Relaxed surfaces of GeAc2O5 (Pnma)

Miller indices refer to the conventional cell with roughly a = 7.1 Å, b = 5.5 Å, c = 11.2 Å. A slab's termination, or an adsorbate's site, needn't be the most stable one. Unless it was free, the lattice is the bulk crystal's, which may come from another functional.

A (001) slab (8 Ac, 4 Ge and 20 O atoms), relaxed in r2SCAN with the first 12 atoms held:
32
Lattice="5.5426 0 0 0 7.1421 0 0 0 26.8378" pbc="T T F"
O 2.777 5.969 12.173
O 5.537 5.969 12.173
O 4.157 1.548 12.325
Ac 1.386 1.201 12.553
Ge 1.386 4.851 12.682
O 0 3.571 13.419
O 2.771 3.571 13.419
Ge 4.157 2.291 14.156
Ac 4.157 5.941 14.285
O 1.386 5.594 14.513
O 0.005 1.173 14.665
O 2.766 1.173 14.665
O 1.072 2.338 7.494
Ac 1.404 4.43 8.603
O 2.02 6.771 8.607
Ge 1.585 1.314 8.766
O 4.705 4.952 9.114
O 3.012 2.063 9.53
O 0.424 1.391 10.117
Ac 4.132 7.024 10.222
Ac 4.203 3.61 11.12
O 1.426 3.897 11.102
O 4.197 3.245 15.736
Ac 1.431 3.532 15.718
Ac 1.361 0.118 16.616
O 3.195 5.751 16.721
O 0.241 5.079 17.308
O 1.934 2.19 17.723
Ge 4.356 5.828 18.072
O 4.792 0.371 18.23
Ac 4.175 2.712 18.235
O 3.844 4.804 19.344

A (001) slab (8 Ac, 4 Ge and 20 O atoms), relaxed in r2SCAN:
32
Lattice="5.5426 0 0 0 7.1421 0 0 0 25.8707" pbc="T T F"
O 1.386 3.563 7.962
Ac 4.157 3.954 8.07
O 0.048 5.918 8.896
O 2.724 5.918 8.896
O 4.157 1.72 9.07
Ac 1.386 1.088 9.256
Ge 1.386 4.763 9.42
O 2.793 3.668 10.222
O 5.521 3.668 10.222
Ge 4.157 2.275 10.876
Ac 4.157 5.994 11.045
O 0.021 1.164 11.347
O 2.75 1.164 11.347
O 1.386 5.633 11.325
O 4.157 3.249 12.426
Ac 1.386 3.401 12.444
O 4.157 6.82 13.445
Ac 1.386 6.972 13.427
O 1.386 2.062 14.546
O 0.021 4.736 14.523
O 2.75 4.736 14.523
Ac 4.157 2.423 14.825
Ge 4.157 5.846 14.995
O 2.793 0.097 15.649
O 5.521 0.097 15.649
Ge 1.386 1.192 16.45
Ac 1.386 4.659 16.614
O 4.157 5.291 16.801
O 0.048 2.347 16.974
O 2.724 2.347 16.974
Ac 4.157 0.383 17.801
O 1.386 7.134 17.909

A (101) slab (16 Ac, 8 Ge and 40 O atoms), relaxed in r2SCAN with the first 24 atoms held:
64
Lattice="5.5426 0 0 0 13.147 0 0 0 27.7926" pbc="T T F"
Ac 1.386 11.132 12.377
Ge 4.157 13.07 12.422
O 4.157 1.745 12.466
Ac 1.386 1.81 12.504
O 0.005 4.225 12.56
O 2.766 4.225 12.56
Ac 4.157 8.585 12.816
O 4.157 11.129 12.792
O 1.386 8.593 12.891
Ge 4.157 5.26 13.222
O 0 0 13.896
O 2.771 0 13.896
O 0 6.573 13.896
O 2.771 6.573 13.896
Ge 1.386 7.887 14.57
O 4.157 4.554 14.902
O 1.386 2.018 15
Ac 1.386 4.562 14.977
O 2.777 8.922 15.233
O 5.537 8.922 15.233
Ac 4.157 11.337 15.288
O 1.386 11.402 15.327
Ge 1.386 0.077 15.371
Ac 4.157 2.015 15.416
O 1.532 2.839 7.521
O 3.156 9.259 8.377
Ac 1.232 0.634 8.762
Ge 1.441 3.982 8.779
O 4.528 1.026 8.9
O 1.223 11.134 8.918
Ac 4.213 7.224 9.078
O 0.039 4.92 9.249
O 2.787 4.986 9.305
O 1.292 7.591 9.293
Ge 1.596 9.379 9.467
Ac 4.164 11.272 9.567
O 1.434 2.716 10.18
Ac 4.184 3.099 10.351
O 5.489 9.437 10.482
O 2.712 9.661 10.871
O 0.033 12.891 11.238
O 2.792 12.893 11.17
Ac 1.391 6.095 11.478
O 4.154 6.451 11.525
O 1.383 6.696 16.267
Ac 4.162 7.052 16.315
O 0.021 0.254 16.622
O 2.804 0.256 16.555
O 5.483 3.486 16.921
O 2.718 3.709 17.311
Ac 1.412 10.048 17.441
O 4.206 10.431 17.612
Ac 1.393 1.875 18.225
Ge 4.367 3.768 18.326
O 4.063 5.556 18.5
O 0.015 8.161 18.488
O 2.81 8.227 18.543
Ac 1.442 5.923 18.715
O 3.995 2.013 18.875
O 1.756 12.121 18.892
Ge 4.213 9.165 19.013
Ac 4.004 12.513 19.031
O 0.384 3.888 19.415
O 4.303 10.308 20.272

A (013) slab (32 Ac, 16 Ge and 80 O atoms), relaxed in r2SCAN with the first 50 atoms held:
128
Lattice="7.1421 0 0 0 19.958 0 0 0 28.0615" pbc="T T F"
O 1.173 6.055 12
O 2.398 16.034 12
Ac 3.386 7.774 12.095
Ac 0.186 17.753 12.095
Ge 2.291 4.614 12.345
Ge 1.28 14.593 12.345
Ac 1.201 1.419 12.543
O 3.571 3.052 12.498
Ac 5.941 4.686 12.453
Ac 2.37 11.398 12.543
O 0 13.031 12.498
Ac 4.772 14.665 12.453
Ge 4.851 1.49 12.651
Ge 5.862 11.469 12.651
Ac 6.957 8.309 12.901
Ac 3.757 18.288 12.901
O 5.969 0.05 12.996
O 4.744 10.029 12.996
O 1.173 3.737 13.539
O 2.398 13.716 13.539
O 3.318 5.447 13.6
O 0.253 15.426 13.6
O 2.023 8.963 13.885
O 1.548 18.942 13.885
O 3.571 0.743 14.031
O 0 10.722 14.031
O 5.594 2.503 14.176
O 5.119 12.482 14.176
O 6.889 6.019 14.462
O 4.744 7.729 14.523
O 3.824 15.998 14.462
O 5.969 17.708 14.523
O 1.173 1.437 15.066
O 2.398 11.416 15.066
Ac 3.386 3.156 15.161
Ac 0.186 13.135 15.161
Ge 1.28 9.975 15.411
Ge 2.291 19.954 15.411
Ac 5.941 0.068 15.519
Ac 4.772 10.047 15.519
Ac 2.37 6.78 15.608
O 0 8.413 15.563
Ac 1.201 16.759 15.608
O 3.571 18.392 15.563
Ge 5.862 6.852 15.716
Ge 4.851 16.831 15.716
Ac 6.957 3.691 15.966
Ac 3.757 13.67 15.966
O 4.744 5.411 16.061
O 5.969 15.39 16.061
O 0.248 19.749 7.938
O 3.419 4.949 8.33
O 5.018 16.626 8.404
O 5.897 6.821 8.481
O 0.468 14.779 8.456
O 5.191 1.371 8.576
O 5.437 11.323 8.578
O 3.097 7.971 8.734
O 1.507 10.755 8.694
Ac 0.01 2.315 8.84
O 2.173 1.271 8.944
Ac 5.347 18.917 9.137
Ge 1.525 19.571 9.095
Ge 4.761 5.69 9.196
Ac 3.571 12.398 9.177
O 2.825 18.429 9.169
Ge 6.329 15.768 9.288
Ac 1.308 5.994 9.427
Ac 5.733 9.104 9.397
Ge 2.178 9.305 9.388
Ac 2.554 16.035 9.395
O 4.961 14.394 9.643
O 0.274 17.257 9.558
O 6.025 4.484 9.657
Ac 7.029 12.754 9.833
Ac 3.766 2.72 9.88
O 0.992 8.338 10.309
O 3.367 9.976 10.536
O 0.635 19.784 10.645
O 1.569 3.757 10.808
O 3.769 5.577 10.804
O 2.139 13.564 10.86
O 7.018 15.174 11.056
O 5.528 7.446 11.272
O 5.094 17.245 11.291
O 3.803 0.612 11.415
O 6.889 10.583 11.376
O 6.026 2.368 11.494
O 4.7 12.314 11.483
O 2.455 9.098 16.568
O 0.232 10.853 16.647
O 1.129 19.11 16.579
O 3.318 0.882 16.685
O 1.957 4.02 16.789
O 1.523 14.179 16.77
O 3.447 16.25 17.005
O 5.71 17.859 17.202
O 0.198 5.889 17.257
O 5.14 7.709 17.253
O 4.206 11.64 17.417
O 6.938 1.49 17.525
O 4.563 3.128 17.753
Ac 0.195 8.745 18.181
Ac 3.458 18.67 18.229
O 2.454 6.982 18.404
O 1.39 17.029 18.418
O 3.845 14.166 18.504
Ac 4.879 5.472 18.634
Ge 5.749 2.16 18.673
Ac 2.162 2.362 18.664
Ac 6.125 15.389 18.666
Ge 2.758 15.656 18.774
Ge 1.19 5.776 18.866
Ac 1.776 12.506 18.924
O 6.396 12.995 18.892
Ac 0 19.026 18.885
Ge 5.096 11.853 18.966
O 5.744 10.195 19.117
Ac 3.581 9.151 19.222
O 6.668 3.495 19.328
O 5.078 0.711 19.368
O 1.866 0.142 19.483
O 1.62 10.095 19.485
O 2.326 4.645 19.581
O 4.039 16.644 19.606
O 6.99 6.517 19.732
O 1.447 14.798 19.658
O 3.819 11.674 20.124

A (102) slab (24 Ac, 12 Ge and 60 O atoms), relaxed in r2SCAN with the first 38 atoms held:
96
Lattice="5.5426 0 0 0 18.0519 0 0 0 28.9011" pbc="T T F"
O 1.386 12.783 12.187
Ac 4.157 13.198 12.218
O 0 5.651 12.267
O 2.771 5.651 12.267
Ac 1.386 16.157 12.316
O 4.157 16.571 12.347
O 1.386 7.922 12.638
O 1.386 1.022 12.831
Ac 4.157 0.99 12.763
Ac 4.157 8.056 13.031
Ge 1.386 6.214 13.632
O 0.005 14.844 13.97
O 2.766 14.844 13.97
Ac 4.157 4.407 14.181
O 1.386 4.481 14.196
O 0.005 10.167 14.182
O 2.766 10.167 14.182
Ge 4.157 16.04 14.251
O 0 17.503 14.451
O 2.771 17.503 14.451
Ge 1.386 0.914 14.65
O 2.777 6.787 14.719
O 5.537 6.787 14.719
Ac 1.386 12.548 14.72
O 4.157 12.474 14.705
O 2.777 2.11 14.931
O 5.537 2.11 14.931
Ge 4.157 10.741 15.269
Ac 1.386 8.898 15.87
O 4.157 15.932 16.07
Ac 1.386 15.965 16.138
O 4.157 9.033 16.263
O 1.386 0.383 16.554
Ac 4.157 0.797 16.585
O 0 11.303 16.634
O 2.771 11.303 16.634
Ac 1.386 3.757 16.683
O 4.157 4.171 16.714
O 2.903 0.285 7.974
O 5.446 0.369 7.972
O 4.153 10.845 8.074
Ac 1.38 10.702 8.155
O 1.381 13.184 8.23
Ac 4.152 13.241 8.591
Ge 1.406 0.487 8.823
Ac 4.133 2.501 8.839
O 1.484 2.146 9.434
O 0.151 9.133 9.542
O 2.611 9.126 9.538
Ac 4.193 16.873 9.538
O 5.495 4.627 9.821
O 2.798 4.658 9.822
Ge 4.151 9.958 9.753
O 0.064 11.875 10.069
O 2.695 11.868 10.064
O 1.372 17.245 10.051
Ac 1.374 6.819 10.21
Ge 1.384 13.267 10.204
O 2.779 14.457 10.397
O 5.538 14.465 10.4
O 4.204 0.892 10.452
O 4.171 7.008 10.546
Ge 4.152 5.235 10.9
Ac 1.382 3.409 11.548
O 4.15 10.176 11.541
Ac 1.383 10.275 11.82
O 4.144 3.39 11.881
O 1.373 13.564 17.02
Ac 4.154 6.679 17.081
O 1.379 6.779 17.36
Ac 4.153 13.545 17.353
Ge 1.38 11.719 18.001
O 1.4 9.947 18.356
O 1.433 16.062 18.449
O 0.008 2.497 18.504
O 2.767 2.489 18.501
Ge 4.155 3.688 18.697
Ac 4.145 10.136 18.691
O 2.836 5.079 18.832
O 5.466 5.086 18.837
O 4.143 17.761 18.85
Ge 1.379 6.996 19.148
O 0.027 12.296 19.079
O 2.723 12.327 19.08
Ac 1.421 0.081 19.363
O 2.923 7.821 19.359
O 5.383 7.829 19.363
O 4.255 14.808 19.467
Ac 1.361 14.453 20.062
Ge 4.177 16.467 20.078
Ac 1.381 3.713 20.31
O 4.152 3.77 20.671
Ac 4.152 6.252 20.746
O 1.381 6.109 20.827
O 2.675 16.585 20.929
O 0.132 16.669 20.927
